Relaxed structures from a DFT study of interstitial N in Si (Fd-3m)

They can include metastable forms, forms that only their symmetry keeps from distorting, and reference structures, such as a clean host or a free molecule. Many lattices were held, and may come from another functional. Learned potentials proposed many of the starting structures, and made any amorphous part.

A supercell with the defect (1 N and 216 Si atoms, net moment 1 μB), relaxed in r2SCAN:
217
Lattice="16.3327 0 0 0 0 16.3327 0 -16.3327 0" pbc="T T T"
Si 11.557 -15.651 0.689
Si 0.685 -15.648 0.69
Si 6.154 -15.649 0.687
Si 3.418 -12.913 0.688
Si 8.849 -12.929 0.676
Si 14.289 -12.919 0.687
Si 0.685 -10.179 0.681
Si 6.126 -10.206 0.68
Si 11.569 -10.209 0.676
Si 3.404 -7.483 0.674
Si 8.844 -7.488 0.683
Si 14.287 -7.517 0.689
Si 0.683 -4.776 0.69
Si 6.123 -4.763 0.675
Si 11.551 -4.78 0.694
Si 3.413 -2.046 0.688
Si 8.817 -2.047 0.682
Si 14.283 -2.049 0.694
Si 4.786 -14.283 2.033
Si 10.2 -14.288 2.046
Si 15.653 -14.282 2.038
Si 7.489 -11.568 2.039
Si 12.927 -11.563 2.045
Si 2.051 -11.543 2.031
Si 4.764 -8.843 2.039
Si 10.208 -8.85 2.041
Si 2.046 -6.132 2.047
Si 7.481 -6.124 2.041
Si 12.922 -6.148 2.036
Si 4.769 -3.407 2.046
Si 10.18 -3.411 2.034
Si 15.652 -3.411 2.042
Si 2.051 -0.68 2.038
Si 12.921 -0.68 2.041
Si 15.652 -8.85 2.054
Si 7.486 -0.682 2.053
Si 8.839 -15.652 3.406
Si 3.423 -15.647 3.381
Si 14.289 -15.649 3.391
Si 0.687 -12.908 3.377
Si 6.134 -12.927 3.41
Si 11.564 -12.926 3.4
Si 3.406 -10.198 3.409
Si 8.848 -10.211 3.404
Si 14.289 -10.205 3.406
Si 0.681 -7.494 3.405
Si 6.122 -7.485 3.405
Si 11.564 -7.496 3.412
Si 3.408 -4.771 3.402
Si 8.834 -4.768 3.413
Si 14.286 -4.787 3.383
Si 0.685 -2.044 3.392
Si 6.13 -2.046 3.406
Si 11.543 -2.047 3.379
Si 2.067 -14.264 4.712
Si 12.929 -14.288 4.749
Si 15.661 -11.557 4.747
Si 12.899 -3.43 4.71
Si 4.776 -0.674 4.75
Si 10.193 -0.688 4.75
Si 15.654 -0.679 4.74
Si 7.489 -14.29 4.775
Si 4.77 -11.562 4.765
Si 10.207 -11.57 4.769
Si 12.928 -8.854 4.776
Si 2.043 -8.843 4.776
Si 7.486 -8.847 4.763
Si 4.763 -6.126 4.771
Si 10.201 -6.132 4.768
Si 15.646 -6.139 4.751
Si 2.045 -3.405 4.75
Si 7.478 -3.406 4.779
Si 14.255 -2.071 6.041
Si 6.123 -15.653 6.131
Si 11.548 -15.651 6.088
Si 0.709 -15.618 6.05
Si 3.406 -12.927 6.118
Si 8.856 -12.933 6.138
Si 14.292 -12.911 6.09
Si 0.681 -10.21 6.131
Si 6.128 -10.204 6.13
Si 11.569 -10.22 6.138
Si 3.399 -7.477 6.14
Si 8.841 -7.492 6.132
Si 14.289 -7.487 6.132
Si 0.684 -4.784 6.091
Si 6.112 -4.764 6.142
Si 11.564 -4.768 6.121
Si 3.421 -2.045 6.094
Si 8.845 -2.044 6.132
Si 15.686 -14.255 7.403
Si 15.609 -3.438 7.389
Si 12.896 -0.714 7.396
Si 2.08 -0.637 7.398
Si 4.759 -14.287 7.488
Si 10.225 -14.303 7.489
Si 2.045 -11.575 7.49
Si 7.49 -11.569 7.489
Si 12.943 -11.586 7.489
Si 10.208 -8.852 7.491
Si 4.763 -8.843 7.49
Si 15.652 -8.848 7.491
Si 2.034 -6.106 7.494
Si 7.481 -6.126 7.492
Si 12.926 -6.121 7.489
Si 4.743 -3.397 7.495
Si 10.212 -3.406 7.491
Si 7.484 -0.682 7.492
Si 14.45 -15.814 8.623
Si 0.5 -1.862 8.594
Si 3.394 -15.654 8.845
Si 8.853 -15.657 8.849
Si 0.677 -12.942 8.845
Si 6.125 -12.93 8.848
Si 3.403 -10.208 8.849
Si 0.677 -7.479 8.848
Si 14.295 -4.754 8.84
Si 11.582 -2.037 8.842
Si 11.666 -13.027 8.856
Si 8.871 -10.234 8.855
Si 14.295 -10.217 8.85
Si 6.107 -7.471 8.856
Si 11.567 -7.488 8.85
Si 8.845 -4.766 8.851
Si 3.308 -4.674 8.869
Si 6.114 -2.039 8.851
N 15.637 -0.671 9.153
Si 13.1 -14.461 10.17
Si 2.031 -14.303 10.217
Si 7.491 -14.292 10.206
Si 4.763 -11.57 10.212
Si 10.263 -11.623 10.195
Si 15.659 -11.578 10.209
Si 7.491 -8.851 10.204
Si 12.932 -8.851 10.207
Si 2.041 -8.841 10.205
Si 4.719 -6.078 10.192
Si 10.209 -6.124 10.213
Si 15.648 -6.114 10.206
Si 7.482 -3.4 10.207
Si 12.946 -3.39 10.214
Si 1.841 -3.205 10.164
Si 4.753 -0.675 10.21
Si 10.22 -0.685 10.206
Si 15.886 -0.908 10.844
Si 11.609 -15.676 11.557
Si 6.123 -15.65 11.566
Si 14.315 -12.97 11.558
Si 3.399 -12.935 11.573
Si 8.863 -12.938 11.563
Si 0.683 -10.208 11.566
Si 6.127 -10.206 11.568
Si 11.576 -10.223 11.564
Si 3.395 -7.468 11.561
Si 8.843 -7.487 11.57
Si 14.289 -7.482 11.566
Si 6.106 -4.754 11.563
Si 11.575 -4.759 11.572
Si 0.644 -4.711 11.557
Si 3.344 -2.003 11.556
Si 8.85 -2.043 11.566
Si 0.776 -15.553 11.781
Si 14.2 -2.139 11.778
Si 4.768 -14.292 12.936
Si 10.235 -14.301 12.91
Si 2.042 -11.565 12.933
Si 7.498 -11.569 12.921
Si 12.942 -11.594 12.91
Si 10.208 -8.856 12.922
Si 4.763 -8.834 12.92
Si 15.654 -8.844 12.922
Si 2.028 -6.089 12.901
Si 7.473 -6.12 12.922
Si 12.929 -6.13 12.937
Si 4.728 -3.384 12.899
Si 10.206 -3.403 12.934
Si 7.488 -0.679 12.922
Si 15.646 -14.235 13.024
Si 15.635 -3.469 13.04
Si 2.101 -0.665 13.04
Si 12.877 -0.678 13.019
Si 8.86 -15.655 14.277
Si 14.285 -15.65 14.332
Si 0.694 -12.889 14.345
Si 6.134 -12.926 14.284
Si 11.575 -12.934 14.286
Si 3.408 -10.2 14.283
Si 8.848 -10.209 14.29
Si 14.296 -10.218 14.275
Si 0.68 -7.47 14.273
Si 6.123 -7.483 14.289
Si 11.564 -7.495 14.287
Si 3.397 -4.756 14.281
Si 8.84 -4.768 14.286
Si 11.53 -2.056 14.345
Si 0.68 -2.047 14.329
Si 6.11 -2.038 14.27
Si 3.453 -15.636 14.362
Si 14.273 -4.818 14.363
Si 7.5 -14.291 15.638
Si 4.772 -11.562 15.643
Si 10.212 -11.571 15.647
Si 12.931 -8.86 15.638
Si 2.044 -8.831 15.634
Si 7.486 -8.845 15.649
Si 4.76 -6.119 15.643
Si 10.201 -6.132 15.647
Si 7.47 -3.402 15.634
Si 2.054 -14.276 15.679
Si 12.921 -14.283 15.67
Si 15.652 -11.54 15.677
Si 15.655 -6.161 15.686
Si 2.048 -3.411 15.668
Si 12.915 -3.417 15.681
Si 4.799 -0.684 15.683
Si 10.181 -0.681 15.678
Si 15.651 -0.683 15.679

A supercell with the defect (1 N and 64 Si atoms, net moment 1 μB), relaxed in r2SCAN:
65
Lattice="10.8884 0 0 0 0 10.8885 0 -10.8885 0" pbc="T T T"
Si 0.713 -10.222 0.661
Si 3.417 -7.522 0.654
Si 8.854 -7.482 0.675
Si 0.682 -4.765 0.673
Si 6.103 -4.722 0.661
Si 8.791 -2.016 0.652
Si 6.223 -10.108 0.875
Si 3.322 -2.143 0.877
Si 10.234 -8.85 2.016
Si 2.045 -6.155 2.011
Si 7.487 -6.09 2.004
Si 10.172 -3.395 1.996
Si 4.756 -8.788 2.112
Si 4.752 -3.475 2.136
Si 1.994 -0.674 2.107
Si 7.542 -0.675 2.126
Si 3.397 -10.203 3.426
Si 8.904 -10.196 3.432
Si 0.681 -7.488 3.394
Si 6.143 -7.432 3.414
Si 3.383 -4.838 3.432
Si 8.847 -4.76 3.391
Si 0.624 -2.061 3.403
Si 6.127 -2.053 3.427
Si 7.526 -8.806 4.733
Si 1.998 -3.444 4.724
Si 2.034 -8.838 4.77
Si 4.77 -6.133 4.791
Si 10.209 -6.122 4.755
Si 7.496 -3.412 4.773
Si 4.768 -0.679 4.766
Si 10.21 -0.688 4.784
Si 3.356 -2.077 6.049
Si 0.66 -10.202 6.117
Si 6.159 -10.169 6.065
Si 3.393 -7.476 6.125
Si 8.857 -7.469 6.14
Si 0.663 -4.774 6.143
Si 6.131 -4.778 6.127
Si 8.858 -2.058 6.133
Si 4.799 -8.809 7.418
Si 4.721 -3.423 7.409
Si 2.004 -0.717 7.406
Si 7.527 -0.632 7.422
Si 10.217 -8.839 7.495
Si 2.041 -6.127 7.497
Si 7.493 -6.117 7.504
Si 10.2 -3.413 7.512
Si 3.546 -10.361 8.622
Si 5.944 -1.852 8.62
Si 6.123 -7.49 8.85
Si 3.409 -4.76 8.846
Si 8.851 -10.207 8.851
Si 0.748 -7.55 8.864
Si 8.795 -4.725 8.884
Si 0.686 -2.04 8.851
N 4.728 -0.662 9.146
Si 7.318 -3.243 10.148
Si 2.187 -8.997 10.154
Si 7.487 -8.849 10.21
Si 4.768 -6.123 10.204
Si 10.227 -6.135 10.194
Si 2.059 -3.394 10.213
Si 10.211 -0.681 10.207
Si 5.012 -0.916 10.824

A supercell with the defect (1 N and 64 Si atoms, net moment 1 μB), relaxed in HSE06:
65
Lattice="10.8884 0 0 0 0 10.8885 0 -10.8885 0" pbc="T T T"
Si 0.713 -10.222 0.661
Si 3.416 -7.521 0.653
Si 8.854 -7.481 0.675
Si 0.681 -4.764 0.673
Si 6.099 -4.72 0.66
Si 8.786 -2.011 0.651
Si 6.225 -10.103 0.878
Si 3.318 -2.145 0.882
Si 10.235 -8.849 2.016
Si 2.044 -6.154 2.009
Si 7.487 -6.087 2.002
Si 10.169 -3.393 1.992
Si 4.755 -8.785 2.112
Si 4.75 -3.476 2.138
Si 1.992 -0.673 2.109
Si 7.542 -0.671 2.128
Si 3.398 -10.202 3.426
Si 8.906 -10.196 3.435
Si 0.681 -7.488 3.394
Si 6.143 -7.429 3.413
Si 3.383 -4.84 3.434
Si 8.847 -4.759 3.389
Si 0.621 -2.061 3.402
Si 6.126 -2.052 3.425
Si 7.527 -8.804 4.731
Si 1.995 -3.445 4.721
Si 2.035 -8.838 4.77
Si 4.769 -6.135 4.793
Si 10.209 -6.121 4.753
Si 7.496 -3.41 4.77
Si 4.768 -0.679 4.765
Si 10.212 -0.688 4.787
Si 3.353 -2.077 6.045
Si 0.664 -10.202 6.12
Si 6.16 -10.168 6.063
Si 3.394 -7.48 6.128
Si 8.857 -7.468 6.14
Si 0.662 -4.775 6.143
Si 6.133 -4.779 6.124
Si 8.859 -2.058 6.132
Si 4.801 -8.814 7.422
Si 4.717 -3.427 7.399
Si 2.009 -0.718 7.409
Si 7.529 -0.63 7.417
Si 10.218 -8.839 7.495
Si 2.041 -6.128 7.496
Si 7.494 -6.115 7.504
Si 10.198 -3.413 7.513
Si 3.558 -10.374 8.631
Si 5.942 -1.854 8.603
Si 6.124 -7.49 8.849
Si 3.409 -4.76 8.845
Si 8.851 -10.206 8.851
Si 0.749 -7.551 8.865
Si 8.79 -4.721 8.886
Si 0.685 -2.041 8.85
N 4.736 -0.677 9.159
Si 7.308 -3.233 10.149
Si 2.19 -9 10.154
Si 7.488 -8.848 10.211
Si 4.768 -6.122 10.203
Si 10.225 -6.133 10.194
Si 2.058 -3.394 10.213
Si 10.211 -0.68 10.206
Si 5.022 -0.926 10.837

A supercell with the defect (1 N and 64 Si atoms, net moment 1 μB), relaxed in PBEsol:
65
Lattice="10.8884 0 0 0 0 10.8885 0 -10.8885 0" pbc="T T T"
Si 3.412 -7.523 0.649
Si 0.714 -10.218 0.659
Si 8.856 -7.479 0.672
Si 0.682 -4.765 0.671
Si 6.097 -4.718 0.663
Si 8.778 -2.005 0.651
Si 6.232 -10.101 0.876
Si 3.32 -2.153 0.881
Si 10.234 -8.849 2.015
Si 2.042 -6.157 2.007
Si 7.489 -6.085 1.997
Si 10.165 -3.394 1.982
Si 4.748 -8.788 2.108
Si 4.747 -3.485 2.148
Si 1.995 -0.668 2.105
Si 7.544 -0.67 2.136
Si 3.4 -10.205 3.428
Si 8.911 -10.194 3.44
Si 0.68 -7.488 3.395
Si 6.147 -7.433 3.405
Si 3.378 -4.851 3.441
Si 8.849 -4.759 3.388
Si 0.622 -2.066 3.392
Si 6.124 -2.053 3.425
Si 7.53 -8.8 4.733
Si 1.989 -3.448 4.72
Si 2.035 -8.838 4.77
Si 4.773 -6.145 4.792
Si 10.209 -6.12 4.754
Si 7.497 -3.41 4.768
Si 4.77 -0.681 4.769
Si 10.219 -0.692 4.785
Si 3.348 -2.077 6.042
Si 0.664 -10.201 6.12
Si 6.161 -10.166 6.064
Si 3.39 -7.481 6.13
Si 8.857 -7.461 6.145
Si 0.657 -4.773 6.149
Si 6.135 -4.783 6.119
Si 8.864 -2.063 6.13
Si 4.801 -8.812 7.424
Si 4.714 -3.433 7.392
Si 2.006 -0.719 7.412
Si 7.543 -0.624 7.413
Si 10.219 -8.835 7.494
Si 2.04 -6.126 7.497
Si 7.494 -6.108 7.511
Si 10.192 -3.417 7.522
Si 3.555 -10.37 8.634
Si 5.944 -1.852 8.583
Si 6.122 -7.487 8.849
Si 3.411 -4.762 8.845
Si 8.856 -10.204 8.854
Si 0.751 -7.551 8.867
Si 8.775 -4.709 8.904
Si 0.684 -2.041 8.852
N 4.743 -0.674 9.158
Si 2.191 -9.002 10.148
Si 7.49 -8.844 10.206
Si 4.768 -6.123 10.205
Si 10.225 -6.13 10.19
Si 2.059 -3.395 10.21
Si 7.275 -3.204 10.157
Si 10.212 -0.681 10.209
Si 5.055 -0.958 10.842

A supercell with the defect (1 N and 64 Si atoms, net moment 1 μB), relaxed in RPBE:
65
Lattice="10.8884 0 0 0 0 10.8885 0 -10.8885 0" pbc="T T T"
Si 3.414 -7.522 0.65
Si 0.714 -10.218 0.658
Si 8.856 -7.48 0.672
Si 0.682 -4.765 0.67
Si 6.1 -4.719 0.661
Si 8.785 -2.009 0.652
Si 6.231 -10.103 0.878
Si 3.32 -2.152 0.882
Si 10.234 -8.849 2.014
Si 2.042 -6.157 2.007
Si 7.489 -6.088 1.998
Si 10.168 -3.395 1.987
Si 4.749 -8.789 2.109
Si 4.75 -3.483 2.144
Si 1.995 -0.669 2.105
Si 7.545 -0.672 2.134
Si 3.398 -10.204 3.427
Si 8.909 -10.194 3.437
Si 0.68 -7.488 3.394
Si 6.146 -7.433 3.406
Si 3.379 -4.847 3.438
Si 8.848 -4.759 3.388
Si 0.623 -2.064 3.396
Si 6.125 -2.053 3.426
Si 7.528 -8.802 4.732
Si 1.992 -3.447 4.722
Si 2.034 -8.838 4.769
Si 4.771 -6.141 4.791
Si 10.208 -6.121 4.754
Si 7.496 -3.412 4.77
Si 4.768 -0.681 4.768
Si 10.216 -0.69 4.784
Si 3.352 -2.077 6.046
Si 0.662 -10.2 6.118
Si 6.159 -10.167 6.063
Si 3.39 -7.478 6.128
Si 8.857 -7.465 6.143
Si 0.658 -4.773 6.147
Si 6.134 -4.783 6.122
Si 8.863 -2.062 6.13
Si 4.799 -8.809 7.421
Si 4.718 -3.432 7.399
Si 2.003 -0.718 7.409
Si 7.538 -0.627 7.414
Si 10.218 -8.837 7.495
Si 2.039 -6.126 7.498
Si 7.495 -6.112 7.51
Si 10.194 -3.416 7.52
Si 3.544 -10.36 8.631
Si 5.949 -1.856 8.598
Si 6.123 -7.488 8.85
Si 3.41 -4.761 8.845
Si 8.855 -10.205 8.853
Si 0.748 -7.549 8.867
Si 8.782 -4.713 8.898
Si 0.685 -2.04 8.852
N 4.737 -0.667 9.157
Si 2.186 -8.997 10.149
Si 7.489 -8.847 10.208
Si 4.768 -6.123 10.205
Si 10.224 -6.13 10.19
Si 2.059 -3.395 10.211
Si 7.293 -3.218 10.153
Si 10.212 -0.681 10.208
Si 5.05 -0.955 10.842
